Relaxed structures from a DFT study of SiMe3(NMe2) adsorbed on fluorinated monoclinic HfO2(-111), with 18.3 F per nm²

They can include metastable forms and reference structures, such as a clean host or a free molecule. Learned potentials proposed many of the starting structures, and made any amorphous part.

A slab (C5F48H15Hf36NO48Si), relaxed in r2SCAN+rVV10 with the first 48 atoms held:
154
Lattice="11.8704 0 0 -4.9449 11.0328 0 0 0 32" pbc="T T F"
F 9.338 1.95 5.002
F 3.736 5.632 5
F -1.868 9.308 5
F 0.893 5.012 5.549
F 6.496 1.331 5.55
F 7.156 8.689 5.55
F 2.478 2.905 5.79
F 8.741 6.584 5.793
F 3.136 10.257 5.793
F -0.059 2.375 5.91
F 6.208 6.051 5.912
F 0.603 9.726 5.913
F 7.902 3.656 6.112
F 2.297 7.333 6.113
F -3.308 11.009 6.113
F 10.588 0.273 6.436
F 4.982 3.952 6.436
F -0.624 7.63 6.437
O 4.238 0.622 6.831
Hf 9.644 2.478 6.787
O -1.368 4.301 6.831
Hf 4.039 6.155 6.787
O 4.898 7.978 6.832
Hf -1.566 9.832 6.787
Hf 6.326 0.195 7.047
Hf 0.721 3.875 7.045
Hf 6.986 7.552 7.046
Hf 3.796 2.488 7.232
Hf -1.809 6.166 7.234
Hf 4.457 9.844 7.234
F 8.348 0.873 7.5
F 2.743 4.551 7.499
F -2.862 8.229 7.502
Hf 0.484 0.349 7.714
Hf 6.749 4.027 7.713
Hf 1.143 7.705 7.713
F 1.806 2.053 7.871
O 5.873 2.157 7.941
F 8.072 5.729 7.873
O 0.267 5.835 7.941
F 2.467 9.407 7.875
O 6.533 9.512 7.942
O -0.677 2.062 8.205
O 5.588 5.74 8.205
O -0.017 9.419 8.206
O 8.494 3.226 8.455
O 2.889 6.904 8.455
O -2.716 10.583 8.455
O 4.481 10.291 9.15
O 3.785 2.921 9.192
O -1.791 6.537 9.175
O 6.55 0.218 9.464
O 0.982 3.844 9.511
O 7.287 7.573 9.457
O 0.229 0.236 9.774
O 6.47 3.944 9.819
O 0.867 7.605 9.821
Hf 5.434 2.006 10.124
Hf -0.067 5.621 10.1
Hf 6.17 9.312 10.068
O 4.875 7.772 10.165
O 4.172 0.433 10.321
Hf -0.33 2.225 10.296
Hf 5.972 6.002 10.283
Hf 0.355 9.678 10.329
O 9.558 1.694 10.5
Hf 8.514 3.515 10.512
O -1.35 4.039 10.48
O 4.042 5.365 10.543
Hf 2.932 7.151 10.51
Hf -2.703 10.842 10.534
Hf 8.301 0.113 10.639
O -1.587 9.062 10.571
Hf -2.853 7.473 10.69
Hf 2.749 3.803 10.795
O 8.034 5.582 10.962
O 2.401 9.239 10.958
O 1.75 1.894 11.075
O 7.171 1.916 11.315
O 1.675 5.582 11.333
O -3.987 9.281 11.355
O -1.141 6.541 11.591
O 5.069 10.156 11.576
O 4.424 2.878 11.741
O -0.342 1.281 12.23
O 6.018 6.332 12.334
O 0.489 10.07 12.386
O 3.433 7.556 12.502
O 8.484 3.722 12.569
O -2.431 10.988 12.714
O 8.051 0.06 12.796
O -3.167 7.282 12.82
F 0.89 7.454 12.945
O 2.232 3.566 12.969
Hf 7.7 5.488 13.115
Hf 2.261 9.164 13.083
Hf 1.357 1.667 13.168
F -0.036 4.916 13.254
Hf 5.288 10.993 13.34
Hf 7.612 2.054 13.431
F 6.26 3.784 13.428
Hf -1.118 6.782 13.544
F 6.305 8.729 13.51
F 5.554 1.392 13.658
O 9.604 1.809 13.712
Hf -3.402 9.174 13.68
Hf 4.249 3.335 13.785
O 3.932 5.293 13.833
Hf 1.851 5.574 13.85
O -1.357 8.723 13.859
Hf 4.855 7.133 13.987
F -4.591 10.867 14.082
F 4.077 9.344 14.211
Hf -0.629 10.643 14.154
F 3.145 1.675 14.421
F -2.463 5.56 14.432
F 0.102 2.249 14.744
F 6.581 6.004 14.714
F 1.16 9.577 14.73
F 2.664 7.276 14.758
F 0.238 6.473 15.049
F 8.247 3.413 15.133
F -2.464 10.413 15.142
F 7.789 1.125 15.276
F 8.106 8.217 15.289
F 1.935 4.466 15.399
F 10.314 0.224 15.529
F 4.948 3.24 15.565
Hf 9.825 2.217 15.689
F 4.997 7.553 15.843
F 4.776 0.208 15.903
F -1.259 3.757 16.48
H 7.879 0.019 17.118
H 0.53 1.977 17.163
H 0.156 0.27 17.487
H 7.194 2.289 17.466
H 4.526 10.498 17.655
N 9.171 1.575 17.776
C 8.664 0.168 17.855
C 0.245 1.26 17.938
H 8.351 3.534 17.992
C 8.044 2.496 18.118
H 1.094 1.219 18.627
H -1.089 4.241 18.732
H 3.313 11.015 18.85
Si 10.613 1.763 18.916
H 7.731 2.345 19.155
C -1.166 3.51 19.535
H 5.471 10.598 20.099
H -0.269 3.598 20.154
H 9.85 3.764 20.166
C 10.367 0.621 20.368
H 9.421 0.8 20.883
H 11.167 0.818 21.087

A slab (C5F48H15Hf36NO48Si), relaxed in r2SCAN+rVV10 with the first 48 atoms held:
154
Lattice="11.8704 0 0 -4.9449 11.0328 0 0 0 32" pbc="T T F"
F 9.338 1.95 5.002
F 3.736 5.632 5
F -1.868 9.308 5
F 0.893 5.012 5.549
F 6.496 1.331 5.55
F 7.156 8.689 5.55
F 2.478 2.905 5.79
F 8.741 6.584 5.793
F 3.136 10.257 5.793
F -0.059 2.375 5.91
F 6.208 6.051 5.912
F 0.603 9.726 5.913
F 7.902 3.656 6.112
F 2.297 7.333 6.113
F -3.308 11.009 6.113
F 10.588 0.273 6.436
F 4.982 3.952 6.436
F -0.624 7.63 6.437
O 4.238 0.622 6.831
Hf 9.644 2.478 6.787
O -1.368 4.301 6.831
Hf 4.039 6.155 6.787
O 4.898 7.978 6.832
Hf -1.566 9.832 6.787
Hf 6.326 0.195 7.047
Hf 0.721 3.875 7.045
Hf 6.986 7.552 7.046
Hf 3.796 2.488 7.232
Hf -1.809 6.166 7.234
Hf 4.457 9.844 7.234
F 8.348 0.873 7.5
F 2.743 4.551 7.499
F -2.862 8.229 7.502
Hf 0.484 0.349 7.714
Hf 6.749 4.027 7.713
Hf 1.143 7.705 7.713
F 1.806 2.053 7.871
O 5.873 2.157 7.941
F 8.072 5.729 7.873
O 0.267 5.835 7.941
F 2.467 9.407 7.875
O 6.533 9.512 7.942
O -0.677 2.062 8.205
O 5.588 5.74 8.205
O -0.017 9.419 8.206
O 8.494 3.226 8.455
O 2.889 6.904 8.455
O -2.716 10.583 8.455
O 3.812 2.906 9.177
O -1.796 6.591 9.174
O 4.474 10.27 9.169
O 6.603 0.202 9.483
O 1 3.887 9.493
O 7.263 7.561 9.486
O 0.21 0.253 9.816
O 6.475 3.927 9.818
O 0.873 7.602 9.816
Hf 5.506 1.973 10.101
Hf -0.119 5.659 10.106
Hf 6.17 9.328 10.088
O 4.215 0.42 10.274
Hf -0.287 2.319 10.306
O -1.4 4.099 10.264
Hf 5.973 5.991 10.296
O 4.866 7.777 10.259
Hf 0.365 9.665 10.292
O 9.639 1.684 10.55
Hf 8.531 3.47 10.515
O 4.019 5.359 10.533
Hf 2.93 7.15 10.498
O -1.584 9.046 10.52
Hf -2.682 10.831 10.513
Hf 8.348 0.126 10.712
Hf 2.749 3.789 10.719
Hf -2.855 7.49 10.73
O 1.757 1.851 10.992
O 8.024 5.53 10.981
O 2.421 9.199 10.988
O 7.25 1.9 11.338
O -3.966 9.266 11.343
O 1.636 5.578 11.359
O 5.088 10.206 11.632
O 4.443 2.856 11.666
O -1.167 6.559 11.652
O 5.989 6.249 12.341
O 0.38 9.861 12.348
O -0.229 2.624 12.359
O 2.653 0.066 12.592
O 8.9 3.727 12.609
O 3.28 7.371 12.602
O 3.022 10.958 12.844
F 0.145 0.078 12.921
O 2.394 3.603 12.86
F 6.434 3.741 12.934
O -3.264 7.305 12.862
Hf 1.49 1.757 13.107
Hf 7.74 5.444 13.067
F 0.81 7.372 13.09
Hf 2.132 9.101 13.085
F 5.515 1.181 13.304
F 6.139 8.574 13.314
F -0.136 4.991 13.398
Hf 4.477 3.274 13.625
Hf 1.988 5.579 13.61
Hf -1.222 6.982 13.646
Hf 5.084 10.638 13.565
Hf 7.549 1.895 13.735
Hf -3.716 9.282 13.752
O 9.643 1.488 13.894
O 4.033 5.151 13.932
O -1.654 8.882 13.948
Hf -0.76 10.666 14.022
Hf -1.403 3.331 14.051
Hf 4.851 6.989 14.052
F 3.276 1.81 14.384
F -2.422 5.485 14.385
F 3.901 9.155 14.364
F 0.332 2.135 14.704
F 6.585 5.816 14.679
F 1.007 9.535 14.689
F 8.368 3.333 14.924
F 2.699 7.027 14.891
F -2.973 10.821 14.866
F 5.889 2.788 14.981
F 6.407 10.228 15.007
F 1.611 4.54 15.147
F 7.458 0.714 15.222
F 8.003 8.136 15.249
F -0.19 6.759 15.254
F 4.431 0.079 15.843
F 5.172 7.517 15.836
F -1.109 3.809 15.851
H 7.235 4.363 16.722
H 2.086 2.969 16.861
H 2.556 5.333 16.933
H 6.118 1.408 17.124
H 3.365 1.785 17.197
N 3.981 3.804 17.269
C 2.967 2.761 17.473
H 6.465 5.723 17.544
H 4.144 5.906 17.454
C 3.401 5.119 17.584
C 6.802 4.691 17.665
C 5.987 1.766 18.143
Si 5.448 3.545 18.242
H 7.604 4.695 18.408
H 2.623 2.708 18.519
H 5.28 1.098 18.64
H 3.03 5.168 18.618
H 6.947 1.665 18.657
C 5.081 3.935 20.041
H 4.931 5.003 20.214
H 4.195 3.41 20.407
H 5.923 3.619 20.662

A slab (F48Hf36O48), relaxed in r2SCAN+rVV10 with the first 48 atoms held:
132
Lattice="11.8704 0 0 -4.9449 11.0328 0 0 0 28" pbc="T T F"
F 9.338 1.95 5.002
F 3.736 5.632 5
F -1.868 9.308 5
F 6.496 1.331 5.55
F 0.893 5.012 5.549
F 7.156 8.689 5.55
F 2.478 2.905 5.79
F 8.741 6.584 5.793
F 3.136 10.257 5.793
F -0.059 2.375 5.91
F 6.208 6.051 5.912
F 0.603 9.726 5.913
F 7.902 3.656 6.112
F 2.297 7.333 6.113
F -3.308 11.009 6.113
F 10.588 0.273 6.436
F 4.982 3.952 6.436
F -0.624 7.63 6.437
O 4.238 0.622 6.831
Hf 9.644 2.478 6.787
O -1.368 4.301 6.831
Hf 4.039 6.155 6.787
O 4.898 7.978 6.832
Hf -1.566 9.832 6.787
Hf 6.326 0.195 7.047
Hf 0.721 3.875 7.045
Hf 6.986 7.552 7.046
Hf 3.796 2.488 7.232
Hf -1.809 6.166 7.234
Hf 4.457 9.844 7.234
F 8.348 0.873 7.5
F 2.743 4.551 7.499
F -2.862 8.229 7.502
Hf 0.484 0.349 7.714
Hf 6.749 4.027 7.713
Hf 1.143 7.705 7.713
F 1.806 2.053 7.871
O 5.873 2.157 7.941
F 8.072 5.729 7.873
O 0.267 5.835 7.941
F 2.467 9.407 7.875
O 6.533 9.512 7.942
O -0.677 2.062 8.205
O 5.588 5.74 8.205
O -0.017 9.419 8.206
O 8.494 3.226 8.455
O 2.889 6.904 8.455
O -2.716 10.583 8.455
O 4.477 10.293 9.149
O 3.785 2.919 9.196
O -1.792 6.537 9.174
O 6.551 0.222 9.469
O 0.982 3.841 9.515
O 7.286 7.57 9.451
O 0.23 0.238 9.772
O 6.471 3.94 9.821
O 0.865 7.603 9.822
Hf 5.435 2.007 10.131
Hf -0.067 5.621 10.099
Hf 6.171 9.307 10.056
O 4.876 7.77 10.161
O 4.17 0.435 10.323
Hf -0.333 2.223 10.296
Hf 5.973 6 10.283
Hf 0.353 9.679 10.332
O 9.559 1.69 10.498
Hf 8.515 3.512 10.513
O -1.35 4.037 10.481
O 4.044 5.364 10.544
Hf 2.932 7.152 10.51
Hf -2.706 10.842 10.535
Hf 8.295 0.111 10.646
O -1.59 9.065 10.573
Hf -2.855 7.476 10.688
Hf 2.753 3.804 10.801
O 8.037 5.581 10.963
O 2.398 9.238 10.958
O 1.752 1.896 11.084
O 7.177 1.913 11.333
O 1.676 5.58 11.334
O -3.994 9.283 11.345
O -1.147 6.542 11.585
O 5.059 10.148 11.563
O 4.435 2.879 11.75
O -0.326 1.255 12.228
O 6.023 6.332 12.334
O 0.488 10.076 12.384
O 3.436 7.558 12.492
O 8.486 3.721 12.572
O -2.455 10.999 12.711
O 8.04 0.043 12.816
O -3.17 7.295 12.817
F 0.882 7.455 12.927
O 2.227 3.56 12.969
Hf 7.707 5.497 13.117
Hf 2.249 9.152 13.089
Hf 1.352 1.666 13.162
F -0.045 4.915 13.243
Hf 5.288 10.931 13.328
Hf 7.642 2.054 13.444
F 6.284 3.779 13.478
Hf -1.116 6.803 13.534
F 6.3 8.768 13.504
O 9.621 1.761 13.648
F 5.593 1.392 13.69
Hf -3.405 9.189 13.694
Hf 4.256 3.336 13.801
O 3.925 5.292 13.829
Hf 1.843 5.57 13.843
O -1.363 8.738 13.848
Hf 4.85 7.123 13.99
F -4.599 10.91 14.131
F 4.074 9.327 14.21
Hf -0.623 10.652 14.171
F 3.149 1.669 14.408
F -2.449 5.584 14.432
F 6.59 6.016 14.708
F 2.647 7.281 14.735
F 1.149 9.569 14.73
F -0.029 2.326 14.815
F 0.233 6.471 15.035
F 8.416 3.446 15.124
F -2.461 10.418 15.14
F 8.098 8.217 15.281
F 7.924 1.189 15.391
F 1.907 4.451 15.379
F 10.264 0.178 15.585
F 4.924 3.247 15.577
Hf 9.87 2.126 15.653
F 4.984 7.534 15.833
F 4.78 0.218 15.902
F 10.34 2.853 17.333
